Relaxed structures: P4/nmm ZrS(001) on F-43m InAs(110)

6 cells of ZrS(001) on 3 of InAs(110), with [100] along [1-1-2]; the film is strained by +3.8% and −2.1% in the plane and −1.4% along its normal. The learned potential PET-MAD placed the film on the substrate, for up to three pairs of terminations. DFT then relaxed up to 6 Å on each side of the interface, with the rest of the substrate held and the rest of the film rigid, and the same atoms of each slab alone.

The interface (33 As, 33 In, 36 S and 36 Zr atoms), relaxed in r2SCAN+rVV10:
138
Lattice="4.3047 6.0877 0 -8.6093 6.0877 0 0 0 51.84" pbc="T T F"
As -2.147 1.722 6.624
As -6.452 7.81 6.624
As -2.147 7.81 6.624
In 0.003 0.433 7.357
In -4.302 6.521 7.357
In 0.003 6.521 7.357
In -2.143 3.034 8.936
In -6.447 9.122 8.936
In -2.143 9.122 8.936
As -4.296 4.554 9.058
As 0.009 4.554 9.058
As -4.296 10.642 9.058
In 0.003 0.021 11.21
As -2.148 1.553 11.151
In -4.301 6.109 11.21
In 0.003 6.109 11.21
As -6.453 7.641 11.151
As -2.148 7.641 11.151
In -2.152 3.044 13.328
In 2.152 3.044 13.328
As -4.305 4.566 13.328
As 0 4.566 13.328
In -2.152 9.132 13.328
As -4.305 10.653 13.328
In 0 0 15.48
As -2.152 1.522 15.48
In -4.305 6.088 15.48
In 0 6.088 15.48
As -6.457 7.61 15.48
As -2.152 7.61 15.48
In -2.152 3.044 17.632
In 2.152 3.044 17.632
As -4.305 4.566 17.632
As 0 4.566 17.632
In -2.152 9.132 17.632
As -4.305 10.653 17.632
In 0 0 19.785
As -2.152 1.522 19.785
In -4.305 6.088 19.785
In 0 6.088 19.785
As -6.457 7.61 19.785
As -2.152 7.61 19.785
In -2.152 3.044 21.937
In 2.152 3.044 21.937
As -4.305 4.566 21.937
As 0 4.566 21.937
In -2.152 9.132 21.937
As -4.305 10.653 21.937
In -0.02 0.058 24.047
As -2.193 1.556 24.146
In -4.307 6.103 24.074
In -0.006 6.076 24.064
As -6.456 7.639 24.121
As -2.139 7.62 24.092
As -0.074 4.418 26.149
In -2.191 9.237 26.179
As -4.326 10.709 26.155
As -4.278 4.611 26.279
In -6.421 9.144 26.321
In -2.226 2.929 26.444
In -0.061 6.37 27.82
In -4.323 6.584 28.012
As 2.181 7.375 28.515
As -6.569 7.736 28.533
As -2.056 7.905 28.485
In -4.198 11.823 28.541
S -3.154 3.714 30.999
S -3.86 8.709 31.024
S -0.168 1.538 31.111
S 1.887 4.657 31.06
S -5.902 5.562 31.099
S -0.838 6.511 31.09
Zr 1.652 7.314 31.387
Zr -6.316 8.174 31.408
Zr -1.38 9.004 31.408
Zr -4.165 11.189 31.484
Zr -0.61 3.971 31.609
Zr -3.383 6.27 31.55
Zr -3.045 3.545 33.618
Zr -0.985 6.689 33.648
Zr -3.797 8.671 33.639
Zr -0.248 1.585 33.682
Zr 1.989 4.563 33.651
Zr -5.985 5.62 33.656
S -3.468 6.105 34.15
S 1.548 7.101 34.127
S -6.316 8.14 34.145
S -1.275 9.2 34.108
S -0.561 4.137 34.178
S -4.163 11.208 34.167
S -0.239 1.54 36.483
S -3.109 3.569 36.483
S 1.913 4.583 36.483
S -5.978 5.598 36.483
S -0.956 6.613 36.483
S -3.826 8.642 36.483
Zr -0.596 4.078 37.047
Zr -3.466 6.107 37.047
Zr 1.556 7.122 37.047
Zr -6.336 8.136 37.047
Zr -1.314 9.151 37.047
Zr -4.183 11.18 37.047
Zr -0.24 1.538 39.153
Zr -3.11 3.567 39.153
Zr 1.912 4.582 39.153
Zr -5.98 5.596 39.153
Zr -0.958 6.611 39.153
Zr -3.827 8.64 39.153
S -0.599 4.072 39.715
S -3.469 6.102 39.715
S 1.553 7.116 39.715
S -6.339 8.131 39.715
S -1.317 9.146 39.715
S -4.186 11.175 39.715
S -0.241 1.527 42.021
S -3.111 3.557 42.021
S 1.911 4.571 42.021
S -5.98 5.586 42.021
S -0.958 6.6 42.021
S -3.828 8.63 42.021
Zr -0.6 4.063 42.689
Zr -3.469 6.093 42.689
Zr 1.553 7.107 42.689
Zr -6.339 8.122 42.689
Zr -1.317 9.136 42.689
Zr -4.187 11.166 42.689
Zr -0.257 1.517 44.648
Zr -3.127 3.546 44.648
Zr 1.895 4.561 44.648
Zr -5.997 5.576 44.648
Zr -0.975 6.59 44.648
Zr -3.844 8.62 44.648
S -0.615 4.053 45.35
S -3.485 6.082 45.35
S 1.537 7.097 45.35
S -6.355 8.111 45.35
S -1.333 9.126 45.35
S -4.202 11.155 45.35

The strained slab of P4/nmm ZrS(001) alone (36 S and 36 Zr atoms), relaxed in r2SCAN+rVV10:
72
Lattice="4.3047 6.0877 0 -8.6093 6.0877 0 0 0 28" pbc="T T F"
S -0.423 1.351 6.827
S -3.293 3.38 6.827
S 1.729 4.395 6.827
S -6.162 5.409 6.827
S -1.14 6.424 6.827
S -4.01 8.453 6.827
Zr -0.784 3.889 7.498
Zr -3.652 5.918 7.498
Zr 1.37 6.932 7.498
Zr -6.523 7.947 7.498
Zr -1.5 8.96 7.498
Zr -4.37 10.991 7.498
Zr -0.409 1.344 9.525
Zr -3.28 3.373 9.525
Zr 1.742 4.388 9.525
Zr -6.15 5.403 9.525
Zr -1.128 6.417 9.525
Zr -3.998 8.446 9.525
S -0.769 3.88 10.089
S -3.639 5.91 10.089
S 1.383 6.925 10.089
S -6.508 7.939 10.089
S -1.487 8.954 10.089
S -4.357 10.983 10.089
S -0.412 1.346 12.389
S -3.282 3.375 12.389
S 1.74 4.39 12.389
S -6.152 5.404 12.389
S -1.13 6.419 12.389
S -3.999 8.448 12.389
Zr -0.77 3.884 12.953
Zr -3.639 5.913 12.953
Zr 1.383 6.928 12.953
Zr -6.509 7.943 12.953
Zr -1.487 8.957 12.953
Zr -4.357 10.987 12.953
Zr -0.413 1.345 15.059
Zr -3.283 3.374 15.059
Zr 1.739 4.388 15.059
Zr -6.153 5.403 15.059
Zr -1.131 6.418 15.059
Zr -4.001 8.447 15.059
S -0.773 3.879 15.621
S -3.642 5.908 15.621
S 1.38 6.923 15.621
S -6.512 7.937 15.621
S -1.49 8.952 15.621
S -4.36 10.981 15.621
S -0.414 1.334 17.927
S -3.284 3.363 17.927
S 1.738 4.378 17.927
S -6.154 5.392 17.927
S -1.132 6.407 17.927
S -4.001 8.436 17.927
Zr -0.773 3.87 18.595
Zr -3.643 5.899 18.595
Zr 1.379 6.914 18.595
Zr -6.513 7.928 18.595
Zr -1.49 8.943 18.595
Zr -4.36 10.972 18.595
Zr -0.43 1.324 20.554
Zr -3.3 3.353 20.554
Zr 1.722 4.368 20.554
Zr -6.17 5.382 20.554
Zr -1.148 6.397 20.554
Zr -4.018 8.426 20.554
S -0.789 3.859 21.256
S -3.658 5.889 21.256
S 1.364 6.903 21.256
S -6.528 7.918 21.256
S -1.506 8.932 21.256
S -4.376 10.962 21.256
